Relaxed surfaces of LaCuZnAs2 (P3m1)

Miller indices refer to the conventional cell with roughly a = 4.2 Å, c = 6.9 Å. A slab's termination, or an adsorbate's site, needn't be the most stable one. Unless it was free, the lattice is the bulk crystal's, which may come from another functional.

A (10-11) slab (10 As, 5 Cu, 5 La and 5 Zn atoms), relaxed in r2SCAN+rVV10 with the first 10 atoms held:
25
Lattice="4.1751 0 0 2.0876 7.8046 0 0 0 30.3781" pbc="T T F"
La 2.088 4.453 12.059
As 4.175 2.175 12.228
Zn 2.088 0.945 12.945
Cu 4.175 6.002 14.229
As 2.088 4.887 15.006
La 4.175 2.778 15.263
As 2.088 0.5 15.432
Zn 2.088 7.075 16.149
Cu 2.088 4.327 17.433
As 4.175 3.211 18.21
As 4.175 0.453 8.599
Cu 2.088 1.605 8.727
La 4.175 6.211 8.861
As 2.088 3.993 9.002
Zn 4.175 2.749 9.726
Cu 2.088 7.659 11.03
As 4.175 6.564 11.819
La 2.088 1.094 18.418
As 2.088 6.643 18.639
Zn 4.175 5.419 19.311
Cu 4.175 2.445 20.592
As 2.088 1.355 21.481
Zn 2.088 3.726 21.634
La 2.088 7.086 21.571
As 4.175 4.951 21.83

A (0001) slab (4 As, 2 Cu, 2 La and 2 Zn atoms), relaxed in r2SCAN+rVV10 with the first 4 atoms held:
10
Lattice="4.1751 0 0 -2.0876 3.6158 0 0 0 27.6325" pbc="T T F"
As 2.088 1.205 12.268
Cu 0 2.411 12.896
Zn 2.088 1.205 14.736
As 0 2.411 15.494
Zn 2.088 1.205 8.104
As 0 2.411 8.4
La 0 0 10.562
La 0 0 17.505
As 2.088 1.205 19.285
Cu 0 2.411 19.521

A (10-12) slab (12 As, 6 Cu, 6 La and 6 Zn atoms), relaxed in r2SCAN+rVV10 with the first 10 atoms held:
30
Lattice="4.1751 0 0 0 10.0067 0 0 0 29.1365" pbc="T T F"
As 2.088 7.348 12.818
Zn 0 5.953 13.104
Cu 0 2.939 13.44
La 0 9.56 13.388
As 2.088 1.634 13.819
As 0 4.735 15.318
Zn 2.088 3.34 15.603
Cu 2.088 0.326 15.939
La 2.088 6.947 15.887
As 0 9.027 16.318
As 2.088 2.585 7.784
Zn 0 1.448 8.334
La 0 4.792 8.338
As 2.088 6.837 8.692
Cu 0 7.861 9.17
As 0 9.977 10.33
Zn 2.088 8.522 10.585
La 2.088 2.199 10.898
Cu 2.088 5.561 10.868
As 0 4.274 11.285
As 2.088 2.102 17.834
Zn 0 0.729 18.145
La 0 4.287 18.36
Cu 0 7.696 18.406
As 2.088 6.364 18.844
Zn 2.088 8.49 19.907
As 0 9.591 20.417
Cu 2.088 4.801 20.705
La 2.088 1.759 20.902
As 0 3.772 21.303
